Relaxed structures: CuAu(101) on SnO(001) (litharge structure)

The metal film is strained to fit the substrate, and the learned potential PET-MAD placed it. DFT then relaxed the substrate's upper half and the film's two nearest planes, with the rest of the film rigid.

The interface (28 Au, 28 Cu, 24 O and 24 Sn atoms), relaxed in r2SCAN+rVV10:
104
Lattice="3.7928 3.7928 0 -11.3785 11.3785 0 0 0 27.6535" pbc="T T F"
Sn 0 1.896 5.5
Sn -3.793 5.689 5.5
Sn 0 5.689 5.5
Sn -7.586 9.482 5.5
Sn -3.793 9.482 5.5
Sn -7.586 13.274 5.5
O 0 0 6.658
O -1.897 1.896 6.658
O 1.896 1.896 6.658
O -3.793 3.792 6.658
O 0 3.792 6.658
O -5.689 5.689 6.658
O -1.897 5.689 6.658
O -7.586 7.585 6.658
O -3.793 7.585 6.658
O -9.482 9.482 6.658
O -5.689 9.482 6.658
O -7.586 11.378 6.658
Sn -1.896 3.793 7.811
Sn 1.897 3.793 7.811
Sn -5.689 7.586 7.811
Sn -1.896 7.586 7.811
Sn -9.482 11.379 7.811
Sn -5.689 11.379 7.811
Sn -0.074 1.856 10.334
Sn -7.511 13.287 10.317
Sn -0.117 5.604 10.43
Sn -7.449 9.509 10.417
Sn -3.84 5.614 10.495
Sn -3.736 9.468 10.489
O -9.466 13.272 11.407
O 1.82 5.546 11.498
O -9.388 9.544 11.483
O -11.349 11.359 11.492
O -7.494 11.452 11.54
O -0.089 3.673 11.575
O -1.968 5.558 11.641
O -3.807 7.546 11.631
O -0.08 7.465 11.627
O -7.478 7.638 11.594
O -1.903 9.431 11.688
O -5.603 9.561 11.656
Sn -9.439 11.426 12.55
Sn -1.971 3.653 12.747
Sn 1.852 3.713 12.651
Sn -5.597 11.457 12.748
Sn -5.643 7.578 12.792
Sn -1.927 7.493 12.865
Au -2.476 5.268 15.044
Au -5.179 5.786 15.037
Au 2.955 4.16 15.136
Au 0.252 4.746 15.105
Au -4.119 10.08 15.127
Au -6.832 10.631 15.141
Cu 1.058 2.3 15.21
Cu -1.61 2.843 15.203
Cu -0.573 7.169 15.226
Cu -3.275 7.692 15.23
Cu -8.721 8.752 15.201
Au -9.515 11.208 15.158
Cu -6.015 8.218 15.25
Cu -7.598 13.117 15.294
Cu 1.491 3.964 17.441
Cu -1.206 4.506 17.397
Cu -3.924 5.042 17.354
Cu -2.815 9.365 17.39
Cu -5.555 9.902 17.433
Cu -8.266 10.457 17.411
Cu -10.949 10.999 17.415
Au -0.403 2.066 17.451
Au 0.691 6.412 17.464
Au -2.022 6.927 17.501
Au -4.728 7.471 17.486
Au -7.446 8.001 17.477
Au -6.353 12.338 17.498
Au -9.07 12.905 17.486
Cu 0.886 1.448 19.717
Cu -1.823 1.99 19.717
Au 2.782 3.345 19.717
Au 0.073 3.886 19.717
Au -2.636 4.428 19.717
Cu -0.74 6.325 19.717
Cu -3.449 6.867 19.717
Cu -6.158 7.408 19.717
Au -1.552 8.763 19.717
Au -4.262 9.305 19.717
Au -6.971 9.847 19.717
Au -9.68 10.388 19.717
Cu -5.074 11.743 19.717
Cu -7.784 12.285 19.717
Au -0.584 1.257 21.933
Cu 1.312 3.154 21.933
Cu -1.397 3.695 21.933
Cu -4.106 4.237 21.933
Au 0.499 5.592 21.933
Au -2.21 6.134 21.933
Au -4.919 6.675 21.933
Cu -3.023 8.572 21.933
Cu -5.732 9.114 21.933
Cu -8.441 9.656 21.933
Au -3.835 11.01 21.933
Au -6.545 11.552 21.933
Au -9.254 12.094 21.933
Cu -7.357 13.99 21.933

The strained film alone (28 Au and 28 Cu atoms), relaxed in r2SCAN+rVV10:
56
Lattice="3.7928 3.7928 0 -11.3785 11.3785 0 0 0 27.6535" pbc="T T F"
Au 2.938 4.127 15.133
Au 0.226 4.657 15.138
Au -2.483 5.205 15.15
Au -5.193 5.745 15.149
Au -4.104 10.091 15.128
Au -6.811 10.633 15.126
Au -9.522 11.168 15.129
Cu 1.058 2.247 15.237
Cu -1.665 2.788 15.239
Cu -0.564 7.121 15.237
Cu -3.282 7.67 15.234
Cu -5.98 8.217 15.236
Cu -8.69 8.757 15.235
Cu -7.614 13.09 15.239
Cu 1.501 3.966 17.417
Cu -1.21 4.506 17.415
Cu -3.921 5.047 17.428
Cu -2.835 9.383 17.415
Cu -5.543 9.927 17.415
Cu -8.248 10.47 17.415
Cu -10.958 11.01 17.415
Au -0.395 2.067 17.488
Au 0.688 6.401 17.488
Au -2.022 6.943 17.487
Au -4.73 7.487 17.487
Au -7.438 8.028 17.484
Au -6.354 12.365 17.486
Au -9.063 12.906 17.486
Cu 0.886 1.448 19.717
Cu -1.823 1.99 19.717
Au 2.782 3.345 19.717
Au 0.073 3.886 19.717
Au -2.636 4.428 19.717
Cu -0.74 6.325 19.717
Cu -3.449 6.867 19.717
Cu -6.158 7.408 19.717
Au -1.552 8.763 19.717
Au -4.262 9.305 19.717
Au -6.971 9.847 19.717
Au -9.68 10.388 19.717
Cu -5.074 11.743 19.717
Cu -7.784 12.285 19.717
Au -0.584 1.257 21.933
Cu 1.312 3.154 21.933
Cu -1.397 3.695 21.933
Cu -4.106 4.237 21.933
Au 0.499 5.592 21.933
Au -2.21 6.134 21.933
Au -4.919 6.675 21.933
Cu -3.023 8.572 21.933
Cu -5.732 9.114 21.933
Cu -8.441 9.656 21.933
Au -3.835 11.01 21.933
Au -6.545 11.552 21.933
Au -9.254 12.094 21.933
Cu -7.357 13.99 21.933

The substrate's slab alone (24 O and 24 Sn atoms), relaxed in r2SCAN+rVV10:
48
Lattice="3.7928 3.7928 0 -11.3785 11.3785 0 0 0 27.6535" pbc="T T F"
Sn 0 1.896 5.5
Sn -3.793 5.689 5.5
Sn 0 5.689 5.5
Sn -7.586 9.482 5.5
Sn -3.793 9.482 5.5
Sn -7.586 13.274 5.5
O 0 0 6.658
O -1.897 1.896 6.658
O 1.896 1.896 6.658
O -3.793 3.792 6.658
O 0 3.792 6.658
O -5.689 5.689 6.658
O -1.897 5.689 6.658
O -7.586 7.585 6.658
O -3.793 7.585 6.658
O -9.482 9.482 6.658
O -5.689 9.482 6.658
O -7.586 11.378 6.658
Sn -1.896 3.793 7.811
Sn 1.897 3.793 7.811
Sn -5.689 7.586 7.811
Sn -1.896 7.586 7.811
Sn -9.482 11.379 7.811
Sn -5.689 11.379 7.811
Sn 0 1.896 10.278
Sn -3.793 5.689 10.278
Sn 0 5.689 10.278
Sn -7.586 9.482 10.278
Sn -3.793 9.482 10.278
Sn -7.586 13.275 10.278
O 1.896 1.896 11.431
O 0 3.792 11.431
O 3.792 3.792 11.431
O -5.689 5.689 11.431
O -1.897 5.689 11.431
O 1.896 5.689 11.431
O -3.793 7.585 11.431
O 0 7.585 11.431
O -5.689 9.482 11.431
O -7.586 11.378 11.431
O -3.793 11.378 11.431
O -5.689 13.274 11.431
Sn -1.897 3.792 12.588
Sn 1.896 3.792 12.588
Sn -5.69 7.585 12.588
Sn -1.897 7.585 12.588
Sn -9.482 11.378 12.588
Sn -5.69 11.378 12.588

The strained film alone (28 Au and 28 Cu atoms), relaxed in r2SCAN+rVV10:
56
Lattice="3.7928 3.7928 0 -11.3785 11.3785 0 0 0 27.6535" pbc="T T F"
Au 2.868 3.778 14.726
Au 0.159 4.319 14.726
Au -2.55 4.861 14.726
Au -5.259 5.403 14.726
Au -4.175 9.738 14.726
Au -6.885 10.28 14.726
Au -9.594 10.821 14.726
Cu 0.984 1.899 14.812
Cu -1.726 2.441 14.812
Cu -0.642 6.775 14.812
Cu -3.351 7.317 14.812
Cu -6.06 7.859 14.812
Cu -4.977 12.194 14.812
Cu -7.686 12.736 14.812
Cu 1.45 3.717 17.012
Cu -1.259 4.259 17.012
Cu -3.968 4.8 17.012
Cu -2.884 9.135 17.012
Cu -5.594 9.677 17.012
Cu -8.303 10.219 17.012
Cu -7.219 14.553 17.012
Au -0.445 1.821 17.077
Au 0.638 6.155 17.077
Au -2.071 6.697 17.077
Au -4.78 7.239 17.077
Au -7.489 7.781 17.077
Au -6.405 12.116 17.077
Au -9.115 12.658 17.077
Cu 0.857 1.309 19.311
Cu -1.852 1.851 19.311
Au 2.754 3.206 19.311
Au 0.044 3.748 19.311
Au -2.665 4.29 19.311
Cu -0.768 6.186 19.311
Cu -3.477 6.728 19.311
Cu -6.187 7.27 19.311
Au -1.581 8.624 19.311
Au -4.29 9.166 19.311
Au -6.999 9.708 19.311
Au -9.709 10.25 19.311
Cu -5.103 11.604 19.311
Cu -7.812 12.146 19.311
Au -0.613 1.118 21.527
Cu 1.284 3.015 21.527
Cu -1.426 3.557 21.527
Au 0.471 5.453 21.527
Au -2.238 5.995 21.527
Au -4.948 6.537 21.527
Cu -0.342 7.891 21.527
Cu -3.051 8.433 21.527
Cu -5.76 8.975 21.527
Cu -8.469 9.517 21.527
Au -3.864 10.871 21.527
Au -6.573 11.413 21.527
Au -9.282 11.955 21.527
Cu -7.386 13.852 21.527
